Relaxed crystal structures

K2ZnGeO4 (Pca21), relaxed in r2SCAN:
{"group": "Pca2_1", "cell": {"a": 11.063, "b": 5.513, "c": 15.898}, "sites": [["K", "4a", 0.0191, 0.5052, 0.0635], ["K", "4a", 0.2644, 0.5538, 0.1838], ["K", "4a", 0.9828, -0.0077, 0.9411], ["K", "4a", 0.732, 0.9458, 0.8173], ["Zn", "4a", 0.0092, 0.0113, 0.1907], ["Zn", "4a", 0.7392, 0.4621, 0.9372], ["Ge", "4a", 0.2649, 0.035, 0.067], ["Ge", "4a", 0.991, 0.4866, 0.8128], ["O", "4a", 0.3036, 0.3148, 0.021], ["O", "4a", 0.401, 0.8954, 0.0988], ["O", "4a", 0.175, 0.0848, 0.1564], ["O", "4a", 0.9849, 0.203, 0.293], ["O", "4a", 0.6948, 0.157, 0.9933], ["O", "4a", 0.5841, 0.5977, 0.8979], ["O", "4a", 0.8397, 0.4155, 0.8384], ["O", "4a", 0.0272, 0.3251, 0.7203]]}

K8Zn4Ge4O15(O2) (P21), relaxed in r2SCAN:
{"group": "P2_1", "cell": {"a": 5.565, "b": 15.856, "c": 11.362, "beta": 89.37}, "sites": [["K", "2a", 0.5135, 0.0837, 0.0094], ["K", "2a", 0.5236, 0.061, 0.5305], ["K", "2a", 0.5585, 0.1898, 0.282], ["K", "2a", 0.4406, 0.1862, 0.746], ["K", "2a", 1.0055, 0.96, 1.0053], ["K", "2a", 0.0118, 0.9393, 0.5042], ["K", "2a", 0.9528, 0.8181, 0.7641], ["K", "2a", 0.0809, 0.82, 0.2518], ["Zn", "2a", -0.0164, 0.2093, 0.9775], ["Zn", "2a", 0.9955, 0.1922, 0.5098], ["Zn", "2a", 0.4729, 0.9359, 0.7483], ["Zn", "2a", 0.5586, 0.9414, 0.2477], ["Ge", "2a", 0.0652, 0.0555, 0.2864], ["Ge", "2a", 0.9744, 0.0685, 0.763], ["Ge", "2a", 0.5017, 0.8283, 1.0051], ["Ge", "2a", 0.5105, 0.8117, 0.4947], ["O", "2a", 0.349, 0.0215, 0.3287], ["O", "2a", 0.7152, 0.0137, 0.8092], ["O", "2a", 0.9062, 0.1014, 0.4019], ["O", "2a", 0.1061, 0.1131, 0.8893], ["O", "2a", 0.1491, 0.1327, 0.1753], ["O", "2a", 0.9142, 0.1664, 0.1362], ["O", "2a", 0.897, 0.1506, 0.6661], ["O", "2a", 0.1879, 0.3073, 0.9876], ["O", "2a", 0.7972, 0.2913, 0.477], ["O", "2a", 0.1883, 1.0001, 0.6986], ["O", "2a", 0.8949, 0.9745, 0.228], ["O", "2a", 0.6035, 0.8886, 0.5972], ["O", "2a", 0.4426, 0.9207, 0.0877], ["O", "2a", 0.4122, 0.8435, 0.8575], ["O", "2a", 0.5674, 0.8412, 0.3478], ["O", "2a", 0.3399, 0.7433, 0.0675], ["O", "2a", 0.6655, 0.7154, 0.5125]]}

K8Zn4Ge4O15 (P21), relaxed in r2SCAN:
{"group": "P2_1", "cell": {"a": 5.546, "b": 15.774, "c": 10.881, "beta": 90.15}, "sites": [["K", "2a", 0.5149, 0.0565, 0.0093], ["K", "2a", 0.5116, 0.0635, 0.4982], ["K", "2a", 0.5535, 0.1882, 0.2721], ["K", "2a", 0.4528, 0.178, 0.763], ["K", "2a", 0.998, 0.9322, 0.98], ["K", "2a", 0.0179, 0.9457, 0.4552], ["K", "2a", 0.9417, 0.8296, 0.7198], ["K", "2a", 0.0594, 0.8049, 0.2126], ["Zn", "2a", 0.0107, 0.1726, 0.0399], ["Zn", "2a", 0.9944, 0.1907, 0.503], ["Zn", "2a", 0.4639, 0.9373, 0.7245], ["Zn", "2a", 0.5405, 0.9376, 0.2282], ["Ge", "2a", 0.0369, 0.0722, 0.2281], ["Ge", "2a", 0.972, 0.0654, 0.7578], ["Ge", "2a", 0.4834, 0.8058, 0.9701], ["Ge", "2a", 0.4998, 0.8131, 0.4815], ["O", "2a", 0.3383, 0.0359, 0.264], ["O", "2a", 0.7153, 0.0067, 0.8], ["O", "2a", 0.923, 0.1074, 0.3753], ["O", "2a", 0.1062, 0.0999, 0.8968], ["O", "2a", 0.8907, 0.1527, 0.6663], ["O", "2a", 0.2082, 0.2775, 1.0338], ["O", "2a", 0.803, 0.2944, 0.4788], ["O", "2a", 0.181, 1.003, 0.6768], ["O", "2a", 0.8748, 0.9741, 0.2057], ["O", "2a", 0.6041, 0.9011, 0.5661], ["O", "2a", 0.4305, 0.8917, 0.0682], ["O", "2a", 0.3836, 0.8389, 0.8232], ["O", "2a", 0.53, 0.8342, 0.3239], ["O", "2a", 0.3124, 0.7157, 0.0121], ["O", "2a", 0.6659, 0.7207, 0.5155]]}

Li16Zn8Ge8O31(O2) (P1), relaxed in r2SCAN:
{"group": "P1", "cell": {"a": 6.382, "b": 10.871, "c": 10.125, "alpha": 89.84, "beta": 90.12, "gamma": 89.5}, "sites": [["Li", "1a", 0.75, 0.165, 0], ["Li", "1a", 0.7471, 0.6663, -0.0008], ["Li", "1a", 0.7588, 0.1686, 0.503], ["Li", "1a", 0.7487, 0.6663, 0.4997], ["Li", "1a", 0.499, 0.4205, -0.0009], ["Li", "1a", 0.4922, 0.9245, -0.0008], ["Li", "1a", 0.5026, 0.4215, 0.5009], ["Li", "1a", 0.4996, 0.9148, 0.5038], ["Li", "1a", 0.2507, 0.355, 0.2579], ["Li", "1a", 0.243, 0.8384, 0.2478], ["Li", "1a", 0.2515, 0.3428, 0.7421], ["Li", "1a", 0.2503, 0.8381, 0.7506], ["Li", "1a", 0.9751, 0.0726, 0.2531], ["Li", "1a", -0.0032, 0.5867, 0.2485], ["Li", "1a", -0.0055, 0.0793, 0.7393], ["Li", "1a", -0.0027, 0.5854, 0.7505], ["Zn", "1a", 0.232, 0.1705, 0.961], ["Zn", "1a", 0.2444, 0.6692, -0.0003], ["Zn", "1a", 0.2478, 0.1694, 0.4962], ["Zn", "1a", 0.2458, 0.6676, 0.5003], ["Zn", "1a", 0.7527, 0.3356, 0.2481], ["Zn", "1a", 0.7401, 0.8323, 0.249], ["Zn", "1a", 0.7477, 0.3353, 0.753], ["Zn", "1a", 0.7467, 0.8339, 0.7521], ["Ge", "1a", 0.0011, 0.4194, 0.0015], ["Ge", "1a", -0.0074, 0.9175, -0.0005], ["Ge", "1a", -0.0025, 0.4201, 0.5041], ["Ge", "1a", -0.0015, 0.9149, 0.5013], ["Ge", "1a", 0.516, 0.0827, 0.268], ["Ge", "1a", 0.4986, 0.5871, 0.2519], ["Ge", "1a", 0.504, 0.0862, 0.7469], ["Ge", "1a", 0.4989, 0.5869, 0.7525], ["O", "1a", 0.2305, 0.346, 0.4536], ["O", "1a", 0.2271, 0.8399, 0.4437], ["O", "1a", 0.2284, 0.3481, 0.9367], ["O", "1a", 0.2241, 0.842, 0.9461], ["O", "1a", 0.7751, 0.3422, 0.4439], ["O", "1a", 0.7712, 0.8405, 0.4433], ["O", "1a", 0.7743, 0.3415, 0.9475], ["O", "1a", 0.7651, 0.8397, 0.9459], ["O", "1a", 0.0019, 0.0693, 0.4478], ["O", "1a", -0.0013, 0.5728, 0.4455], ["O", "1a", -0.0164, 0.0653, 0.9289], ["O", "1a", -0.0023, 0.5734, 0.9461], ["O", "1a", 0.9994, 0.4184, 0.1759], ["O", "1a", 0.9862, 0.9088, 0.1739], ["O", "1a", -0.0069, 0.4168, 0.678], ["O", "1a", -0.0034, 0.9095, 0.6749], ["O", "1a", 0.7252, 0.1617, 0.1987], ["O", "1a", 0.7241, 0.6625, 0.1941], ["O", "1a", 0.7287, 0.1648, 0.6925], ["O", "1a", 0.7246, 0.663, 0.6947], ["O", "1a", 0.2945, 0.1841, 0.2485], ["O", "1a", 0.1586, 0.1437, 0.1416], ["O", "1a", 0.27, 0.6632, 0.1951], ["O", "1a", 0.2715, 0.1626, 0.6943], ["O", "1a", 0.2699, 0.6627, 0.6952], ["O", "1a", 0.503, 0.4341, 0.196], ["O", "1a", 0.492, 0.9364, 0.1998], ["O", "1a", 0.5031, 0.434, 0.6958], ["O", "1a", 0.5011, 0.9318, 0.6956], ["O", "1a", 0.5135, 0.085, 0.4412], ["O", "1a", 0.4984, 0.5907, 0.4261], ["O", "1a", 0.4989, 0.0918, 0.9211], ["O", "1a", 0.4969, 0.5907, 0.9266]]}

Rb8Zn4Ge4O15(O2) (P21), relaxed in r2SCAN:
{"group": "P2_1", "cell": {"a": 5.706, "b": 16.255, "c": 11.66, "beta": 89.2}, "sites": [["Rb", "2a", 0.5152, 0.0837, 0.0094], ["Rb", "2a", 0.5136, 0.0628, 0.5281], ["Rb", "2a", 0.5493, 0.1949, 0.2763], ["Rb", "2a", 0.4404, 0.1913, 0.7464], ["Rb", "2a", 0.0076, 0.9582, 0.0034], ["Rb", "2a", 0.0028, 0.9404, 0.506], ["Rb", "2a", 0.9525, 0.8201, 0.7642], ["Rb", "2a", 0.0693, 0.8236, 0.2559], ["Zn", "2a", 0.9861, 0.2096, 0.9753], ["Zn", "2a", 0.9962, 0.1939, 0.5082], ["Zn", "2a", 0.4693, 0.9384, 0.7524], ["Zn", "2a", 0.5498, 0.9444, 0.2509], ["Ge", "2a", 0.0537, 0.059, 0.2829], ["Ge", "2a", 0.9703, 0.0683, 0.7612], ["Ge", "2a", 0.5008, 0.8288, 0.01], ["Ge", "2a", 0.5096, 0.8147, 0.4968], ["O", "2a", 0.3284, 0.0217, 0.3209], ["O", "2a", 0.7026, 0.0201, 0.7972], ["O", "2a", 0.9137, 0.109, 0.3964], ["O", "2a", 0.0849, 0.1146, 0.8855], ["O", "2a", 0.1393, 0.131, 0.1703], ["O", "2a", 0.9172, 0.1671, 0.1296], ["O", "2a", 0.92, 0.1458, 0.659], ["O", "2a", 0.2014, 0.3015, 0.9787], ["O", "2a", 0.7896, 0.2886, 0.4865], ["O", "2a", 0.1754, -0.0057, 0.7127], ["O", "2a", 0.8718, 0.9834, 0.2291], ["O", "2a", 0.579, 0.8865, 0.6051], ["O", "2a", 0.4489, 0.9169, 0.0957], ["O", "2a", 0.4272, 0.8507, 0.8661], ["O", "2a", 0.5749, 0.8524, 0.3585], ["O", "2a", 0.3269, 0.7475, 0.0635], ["O", "2a", 0.6761, 0.7237, 0.5111]]}

Ba6Zn6Ge6O23(O2) (P1), relaxed in r2SCAN:
{"group": "P1", "cell": {"a": 9.295, "b": 9.228, "c": 8.98, "alpha": 90.36, "beta": 90.59, "gamma": 119.47}, "sites": [["Ba", "1a", 0, 0, 0.25], ["Ba", "1a", -0.0185, -0.011, 0.742], ["Ba", "1a", 0.3141, 0.6547, 0.2751], ["Ba", "1a", 0.3168, 0.6529, 0.7698], ["Ba", "1a", 0.6474, 0.3215, 0.2224], ["Ba", "1a", 0.6595, 0.3384, 0.7548], ["Zn", "1a", 0.3305, -0.0228, 0.025], ["Zn", "1a", -0.0261, 0.3074, 0.0745], ["Zn", "1a", 0.6254, 0.6349, 0.0749], ["Zn", "1a", 0.646, -0.0421, 0.5675], ["Zn", "1a", -0.0245, 0.6386, 0.5616], ["Zn", "1a", 0.2979, 0.3208, 0.5974], ["Ge", "1a", 0.3079, -0.0112, 0.5088], ["Ge", "1a", -0.0333, 0.3013, 0.4739], ["Ge", "1a", 0.6342, 0.6239, 0.4559], ["Ge", "1a", 0.6536, -0.0376, 0.9475], ["Ge", "1a", -0.0275, 0.6479, 0.9685], ["Ge", "1a", 0.2891, 0.3047, 0.9713], ["O", "1a", 0.3559, 0.0939, 0.3298], ["O", "1a", 0.4127, -0.0004, 0.2355], ["O", "1a", 0.9042, 0.2831, 0.287], ["O", "1a", 0.5482, 0.556, 0.2773], ["O", "1a", 0.6524, 0.8799, 0.77], ["O", "1a", -0.0436, 0.6806, 0.7775], ["O", "1a", 0.2131, 0.3299, 0.7987], ["O", "1a", 0.5498, 0.078, 0.9416], ["O", "1a", 0.8751, 0.4308, 0.9933], ["O", "1a", 0.5068, 0.4122, 0.9776], ["O", "1a", 0.4086, 0.874, 0.534], ["O", "1a", 0.0886, 0.5123, 0.5284], ["O", "1a", 0.464, 0.5477, 0.5754], ["O", "1a", 0.205, 0.0888, 0.9976], ["O", "1a", 0.8607, 0.0761, 1.0053], ["O", "1a", 0.8642, 0.7228, 1.0737], ["O", "1a", 0.747, 0.8427, 0.4647], ["O", "1a", 0.0949, 0.8623, 0.4895], ["O", "1a", 0.0884, 0.2038, 0.4919], ["O", "1a", 0.1823, 0.7361, 0.0188], ["O", "1a", 0.2055, 0.3815, 0.1042], ["O", "1a", 0.5344, 0.7816, 0.0512], ["O", "1a", 0.7896, 0.1967, 0.583], ["O", "1a", 0.7487, 0.5214, 0.4906], ["O", "1a", 0.3588, 0.1485, 0.6371]]}

BaZnGeO4 (P1), relaxed in r2SCAN:
{"group": "P1", "cell": {"a": 5.458, "b": 5.305, "c": 8.886, "alpha": 90.95, "beta": 90.09, "gamma": 121.02}, "sites": [["Ba", "1a", 0, 0, 0.25], ["Ba", "1a", 0.013, 0.014, 0.7487], ["Zn", "1a", 0.2832, 0.6209, 0.0734], ["Zn", "1a", 0.6781, 0.323, 0.5735], ["Ge", "1a", 0.3321, 0.6404, 0.4703], ["Ge", "1a", 0.6174, 0.3005, 0.9694], ["O", "1a", 0.5956, 0.5515, 0.0912], ["O", "1a", 0.2981, -0.04, -0.0054], ["O", "1a", 0.92, 0.2719, 1.0019], ["O", "1a", 0.3631, 0.3255, 0.4791], ["O", "1a", 0.6674, 0.9593, 0.5079], ["O", "1a", 0.081, 0.612, 0.6017], ["O", "1a", 0.1954, 0.6343, 0.2906], ["O", "1a", 0.592, 0.3941, 0.7838]]}

K7NaZn4Ge4O15(O2) (P21), relaxed in r2SCAN:
{"group": "P2_1", "cell": {"a": 5.474, "b": 16.057, "c": 11.234, "beta": 87.86}, "sites": [["K", "2a", 0.5014, 0.0837, 0.0165], ["K", "2a", 0.5056, 0.0618, 0.5421], ["Na", "2a", 0.5829, 0.1655, 0.3055], ["K", "2a", 0.4187, 0.1883, 0.7538], ["K", "2a", 1.0215, 0.9511, 1.0042], ["K", "2a", -0.0004, 0.938, 0.5073], ["K", "2a", 0.9362, 0.8101, 0.7544], ["K", "2a", 0.085, 0.8163, 0.2513], ["Zn", "2a", -0.0392, 0.2052, 0.9871], ["Zn", "2a", 1.0122, 0.1913, 0.5076], ["Zn", "2a", 0.4519, 0.9367, 0.7528], ["Zn", "2a", 0.5712, 0.9391, 0.2523], ["Ge", "2a", 0.0758, 0.0556, 0.2896], ["Ge", "2a", 0.9476, 0.0675, 0.7694], ["Ge", "2a", 0.5211, 0.8255, 1.0067], ["Ge", "2a", 0.4936, 0.8119, 0.501], ["O", "2a", 0.3771, 0.0312, 0.3223], ["O", "2a", 0.641, 0.0362, 0.79], ["O", "2a", 0.9081, 0.0973, 0.4104], ["O", "2a", 0.0642, 0.1038, 0.9045], ["O", "2a", 0.1341, 0.1374, 0.1816], ["O", "2a", 0.8862, 0.1684, 0.1526], ["O", "2a", 0.9539, 0.1532, 0.671], ["O", "2a", 0.1667, 0.302, 0.9812], ["O", "2a", 0.8209, 0.2904, 0.477], ["O", "2a", 0.1252, 0.9821, 0.7203], ["O", "2a", 0.9181, 0.9711, 0.2354], ["O", "2a", 0.5706, 0.8955, 0.5937], ["O", "2a", 0.4638, 0.9176, 0.0905], ["O", "2a", 0.4431, 0.8422, 0.8581], ["O", "2a", 0.5656, 0.8383, 0.351], ["O", "2a", 0.3534, 0.7415, 0.0677], ["O", "2a", 0.6468, 0.718, 0.5337]]}

K15NaZn8Ge8O31(O2) (P1), relaxed in r2SCAN:
{"group": "P1", "cell": {"a": 5.488, "b": 16.003, "c": 11.131, "alpha": 91.29, "beta": 89.19, "gamma": 90.47}, "sites": [["K", "1a", 0.501, 0.084, 0.017], ["K", "1a", 0.5138, 0.0637, 0.535], ["K", "1a", 0.4277, 0.1903, 0.7476], ["K", "1a", -0.0019, 0.9547, 0.9953], ["K", "1a", 0.0096, 0.9362, 0.4894], ["K", "1a", 0.0547, 0.3124, 0.248], ["K", "1a", 0.92, 0.326, 0.7569], ["K", "1a", 0.4903, 0.5753, 0.9774], ["K", "1a", 0.4995, 0.5653, 0.48], ["K", "1a", 0.4264, 0.6925, 0.7291], ["K", "1a", 0.5542, 0.6852, 0.24], ["K", "1a", -0.0102, 0.4503, 0.0076], ["K", "1a", 0.9919, 0.4443, 0.5025], ["K", "1a", 0.9363, 0.8227, 0.7434], ["K", "1a", 0.0684, 0.8147, 0.2279], ["Na", "1a", 0.5771, 0.1716, 0.3027], ["Zn", "1a", 0.9697, 0.2057, 0.9837], ["Zn", "1a", 0.0028, 0.1959, 0.508], ["Zn", "1a", 0.4545, 0.9408, 0.7422], ["Zn", "1a", 0.5555, 0.9396, 0.2452], ["Zn", "1a", 0.9963, 0.6987, 0.9897], ["Zn", "1a", 0.003, 0.6925, 0.4905], ["Zn", "1a", 0.5322, 0.44, 0.2517], ["Zn", "1a", 0.441, 0.4449, 0.7554], ["Ge", "1a", 0.0657, 0.0576, 0.2845], ["Ge", "1a", 0.9581, 0.072, 0.7625], ["Ge", "1a", 0.4909, 0.3243, 0.9987], ["Ge", "1a", 0.4976, 0.3161, 0.5002], ["Ge", "1a", 0.9454, 0.5707, 0.7296], ["Ge", "1a", 0.0333, 0.5724, 0.2309], ["Ge", "1a", 0.4953, 0.8229, 0.9928], ["Ge", "1a", 0.4996, 0.8139, 0.4937], ["O", "1a", 0.3665, 0.032, 0.3169], ["O", "1a", 0.6695, 0.0304, 0.798], ["O", "1a", 0.9029, 0.1004, 0.4058], ["O", "1a", 0.0918, 0.1077, 0.8975], ["O", "1a", 0.1298, 0.1386, 0.1787], ["O", "1a", 0.8826, 0.1691, 0.148], ["O", "1a", 0.9233, 0.1594, 0.6705], ["O", "1a", 0.1767, 0.303, 0.9873], ["O", "1a", 0.8091, 0.2942, 0.4744], ["O", "1a", 0.1487, 0.9951, 0.6973], ["O", "1a", 0.901, 0.9728, 0.2272], ["O", "1a", 0.5786, 0.3421, 0.1488], ["O", "1a", 0.4351, 0.3444, 0.6518], ["O", "1a", 0.65, 0.2394, 0.9338], ["O", "1a", 0.3428, 0.2207, 0.4682], ["O", "1a", 0.4102, 0.3984, 0.4086], ["O", "1a", 0.5565, 0.4144, 0.915], ["O", "1a", 0.642, 0.539, 0.7047], ["O", "1a", 0.3101, 0.5239, 0.1909], ["O", "1a", 0.0802, 0.5984, 0.5913], ["O", "1a", 0.9019, 0.6081, 0.0969], ["O", "1a", 0.9465, 0.6605, 0.824], ["O", "1a", 0.0889, 0.66, 0.3251], ["O", "1a", 0.8085, 0.8021, 0.0053], ["O", "1a", 0.1937, 0.7922, 0.5323], ["O", "1a", 0.83, 0.5015, 0.298], ["O", "1a", 0.1095, 0.4862, 0.7845], ["O", "1a", 0.593, 0.8987, 0.5867], ["O", "1a", 0.4297, 0.9117, 0.0848], ["O", "1a", 0.4125, 0.8452, 0.8441], ["O", "1a", 0.5397, 0.8393, 0.3412], ["O", "1a", 0.329, 0.7331, 0.0354], ["O", "1a", 0.663, 0.7221, 0.5192]]}

K8Zn4Ge4O15(O2) (P21), relaxed in r2SCAN:
{"group": "P2_1", "cell": {"a": 5.496, "b": 16.164, "c": 11.247, "beta": 88.86}, "sites": [["K", "2a", 0.5095, 0.0635, 0.0032], ["K", "2a", 0.4506, 0.0743, 0.5193], ["K", "2a", 0.5338, 0.19, 0.2568], ["K", "2a", 0.4578, 0.2022, 0.7781], ["K", "2a", 1.0088, 0.9346, 0.9613], ["K", "2a", -0.0012, 0.9476, 0.4902], ["K", "2a", 0.9431, 0.8191, 0.7155], ["K", "2a", 0.0406, 0.8323, 0.2262], ["Zn", "2a", 0.0004, 0.193, 0.0132], ["Zn", "2a", 1.0045, 0.2101, 0.5364], ["Zn", "2a", 0.4667, 0.9503, 0.7352], ["Zn", "2a", 0.5331, 0.9405, 0.2291], ["Ge", "2a", 0.019, 0.0616, 0.241], ["Ge", "2a", 0.9652, 0.0762, 0.7706], ["Ge", "2a", 0.5085, 0.8161, 0.9835], ["Ge", "2a", 0.5082, 0.8257, 0.4857], ["O", "2a", 0.2845, 0.0164, 0.292], ["O", "2a", 0.6536, 0.0493, 0.7742], ["O", "2a", 0.8142, 0.0783, 0.3689], ["O", "2a", -0.0618, 0.0998, 0.4798], ["O", "2a", 0.0631, 0.0945, 0.9176], ["O", "2a", 0.0718, 0.1591, 0.1788], ["O", "2a", 1.0085, 0.1727, 0.7005], ["O", "2a", 0.1901, 0.2923, 0.9782], ["O", "2a", 0.8039, 0.3029, 0.5013], ["O", "2a", 0.1291, 0.9893, 0.7174], ["O", "2a", 0.8265, 0.9959, 0.163], ["O", "2a", 0.5674, 0.9114, 0.5767], ["O", "2a", 0.3994, 0.8941, 0.0803], ["O", "2a", 0.4905, 0.851, 0.835], ["O", "2a", 0.5972, 0.8498, 0.3377], ["O", "2a", 0.344, 0.723, -0.0022], ["O", "2a", 0.674, 0.7384, 0.5315]]}
